Relaxed surfaces of Sc2SiAl5 (P4/mmm)

Miller indices refer to the conventional cell with roughly a = 4.0 Å, c = 8.1 Å. A slab's termination, or an adsorbate's site, needn't be the most stable one. Unless it was free, the lattice is the bulk crystal's, which may come from another functional.

A (112) slab (25 Al, 10 Sc and 5 Si atoms), relaxed in PBEsol:
40
Lattice="5.6993 0 0 0 9.9138 0 0 0 24.2386" pbc="T T F"
Al 0 1.671 7.251
Al 1.427 4.12 7.253
Al 4.272 4.12 7.253
Al 1.459 9.046 7.281
Al 4.241 9.046 7.281
Sc 2.85 1.649 7.421
Si 2.85 6.588 7.468
Sc 0 6.556 7.578
Al 2.85 0.013 9.72
Al 1.402 2.511 9.692
Al 4.297 2.511 9.692
Sc 0 0.025 9.78
Si 0 4.94 9.787
Al 1.447 7.48 9.781
Al 4.253 7.48 9.781
Sc 2.85 4.963 9.86
Al 1.423 0.88 12.077
Al 4.276 0.88 12.077
Sc 0 3.361 12.119
Si 2.85 3.361 12.119
Al 0 8.318 12.119
Sc 2.85 8.318 12.119
Al 1.423 5.842 12.161
Al 4.276 5.842 12.161
Sc 2.85 1.759 14.378
Si 0 1.782 14.451
Al 1.402 4.211 14.547
Al 4.297 4.211 14.547
Sc 0 6.697 14.459
Al 2.85 6.709 14.518
Al 1.447 9.156 14.457
Al 4.253 9.156 14.457
Sc 0 0.166 16.661
Si 2.85 0.134 16.771
Sc 2.85 5.073 16.818
Al 1.427 2.602 16.986
Al 4.272 2.602 16.986
Al 0 5.051 16.987
Al 1.459 7.59 16.957
Al 4.241 7.59 16.957

A (001) slab (10 Al, 4 Sc and 2 Si atoms), relaxed in PBEsol with the first 8 atoms held:
16
Lattice="4.03 0 0 0 4.03 0 0 0 29.0854" pbc="T T F"
Sc 0 0 11.506
Al 2.015 2.015 11.506
Al 2.015 0 13.524
Al 0 2.015 13.524
Sc 0 0 15.562
Si 2.015 2.015 15.562
Al 2.015 0 17.6
Al 0 2.015 17.6
Sc 0 0 7.448
Si 2.015 2.015 7.563
Al 2.015 0 9.474
Al 0 2.015 9.474
Sc 0 0 19.596
Al 2.015 2.015 19.662
Al 2.015 0 21.704
Al 0 2.015 21.704

A (113) slab (60 Al, 24 Sc and 12 Si atoms), relaxed in PBEsol:
96
Lattice="5.6993 0 0 0 23.5701 0 0 0 26.6688" pbc="T T F"
Sc 2.85 21.333 7.605
Si 0 21.626 7.62
Al 1.397 0.321 7.799
Al 4.303 0.321 7.799
Al 1.461 12.18 7.931
Al 4.239 12.18 7.931
Al 0 14.6 8.171
Al 2.85 2.832 8.251
Sc 0 2.779 8.437
Sc 2.85 14.591 8.403
Al 1.425 5.226 8.722
Al 4.275 5.226 8.722
Al 1.413 17.005 8.709
Al 4.287 17.005 8.709
Si 0 7.625 9.417
Si 2.85 19.28 9.364
Sc 0 19.416 9.378
Sc 2.85 7.547 9.512
Al 1.421 10.025 9.765
Al 4.279 10.025 9.765
Al 1.405 21.884 9.925
Al 4.295 21.884 9.925
Al 0 0.709 10.356
Sc 2.85 0.723 10.409
Sc 0 12.477 10.379
Al 2.85 12.489 10.367
Al 1.448 3.171 10.819
Al 4.251 3.171 10.819
Al 1.394 14.949 10.78
Al 4.305 14.949 10.78
Si 0 17.343 11.327
Si 2.85 5.529 11.356
Sc 0 5.551 11.437
Sc 2.85 17.328 11.382
Al 1.428 19.783 11.846
Al 4.271 19.783 11.846
Al 1.413 8.008 11.878
Al 4.286 8.008 11.878
Al 0 10.412 12.285
Sc 2.85 10.422 12.363
Sc 0 22.233 12.379
Al 2.85 22.246 12.378
Al 1.425 1.1 12.837
Al 4.274 1.1 12.837
Al 1.417 12.859 12.804
Al 4.282 12.859 12.804
Sc 0 15.294 13.315
Si 2.85 15.299 13.311
Si 0 3.518 13.357
Sc 2.85 3.524 13.354
Al 1.424 17.717 13.832
Al 4.275 17.717 13.832
Al 1.432 5.959 13.865
Al 4.267 5.959 13.865
Sc 0 8.396 14.306
Al 0 20.142 14.291
Sc 2.85 20.155 14.29
Al 2.85 8.406 14.384
Al 1.437 10.81 14.791
Al 4.263 10.81 14.791
Al 1.422 22.605 14.823
Al 4.277 22.605 14.823
Sc 2.85 13.266 15.232
Sc 0 1.489 15.287
Si 2.85 1.474 15.342
Si 0 13.289 15.313
Al 1.456 3.868 15.889
Al 4.244 3.868 15.889
Al 1.401 15.647 15.85
Al 4.298 15.647 15.85
Al 0 6.329 16.301
Sc 2.85 6.341 16.29
Sc 0 18.095 16.26
Al 2.85 18.109 16.313
Al 1.445 20.504 16.744
Al 4.254 20.504 16.744
Al 1.429 8.793 16.903
Al 4.27 8.793 16.903
Sc 0 11.271 17.157
Si 2.85 11.193 17.252
Sc 2.85 22.971 17.291
Si 0 23.108 17.305
Al 1.425 13.592 17.947
Al 4.274 13.592 17.947
Al 1.437 1.813 17.96
Al 4.262 1.813 17.96
Sc 2.85 16.039 18.232
Sc 0 4.227 18.266
Al 0 15.985 18.417
Al 2.85 4.218 18.497
Al 1.389 6.638 18.738
Al 4.31 6.638 18.738
Al 1.453 18.497 18.87
Al 4.246 18.497 18.87
Si 2.85 20.762 19.049
Sc 0 21.055 19.064

A (111) slab (40 Al, 16 Sc and 8 Si atoms), relaxed in PBEsol:
64
Lattice="5.6993 0 0 0 17.1957 0 0 0 25.6543" pbc="T T F"
Si 0 16.035 7.559
Sc 2.85 16.188 7.571
Al 1.418 13.778 7.962
Al 4.281 13.778 7.962
Al 1.349 5.375 8.181
Al 4.35 5.375 8.181
Al 0 2.979 8.611
Al 2.85 11.39 8.551
Sc 0 11.413 8.745
Sc 2.85 2.957 8.765
Al 1.387 0.557 9.349
Al 4.313 0.557 9.349
Al 1.393 8.982 9.285
Al 4.307 8.982 9.285
Si 2.85 15.281 10.141
Si 0 6.728 10.15
Sc 0 15.312 10.236
Sc 2.85 6.709 10.307
Al 1.454 12.88 10.683
Al 4.245 12.88 10.683
Al 1.389 4.323 10.8
Al 4.31 4.323 10.8
Al 2.85 1.947 11.435
Al 0 10.493 11.423
Sc 0 1.929 11.489
Sc 2.85 10.511 11.455
Al 1.441 16.772 12.145
Al 4.258 16.772 12.145
Al 1.417 8.175 12.207
Al 4.282 8.175 12.207
Si 0 14.361 12.786
Sc 2.85 14.356 12.759
Sc 0 5.771 12.895
Si 2.85 5.765 12.868
Al 1.433 11.951 13.447
Al 4.267 11.951 13.447
Al 1.409 3.355 13.509
Al 4.291 3.355 13.509
Al 0 0.984 14.22
Sc 2.85 1.002 14.166
Sc 0 9.615 14.199
Al 2.85 9.634 14.231
Al 1.461 15.804 14.854
Al 4.239 15.804 14.854
Al 1.396 7.247 14.972
Al 4.304 7.247 14.972
Sc 0 13.418 15.348
Sc 2.85 4.815 15.418
Si 0 4.845 15.513
Si 2.85 13.399 15.504
Al 1.463 2.374 16.305
Al 4.236 2.374 16.305
Al 1.457 11.144 16.369
Al 4.242 11.144 16.369
Sc 2.85 8.713 16.909
Sc 0 17.169 16.889
Al 2.85 17.148 17.043
Al 0 8.737 17.103
Al 1.501 14.752 17.473
Al 4.199 14.752 17.473
Al 1.432 6.348 17.693
Al 4.268 6.348 17.693
Sc 0 3.939 18.083
Si 2.85 4.092 18.095
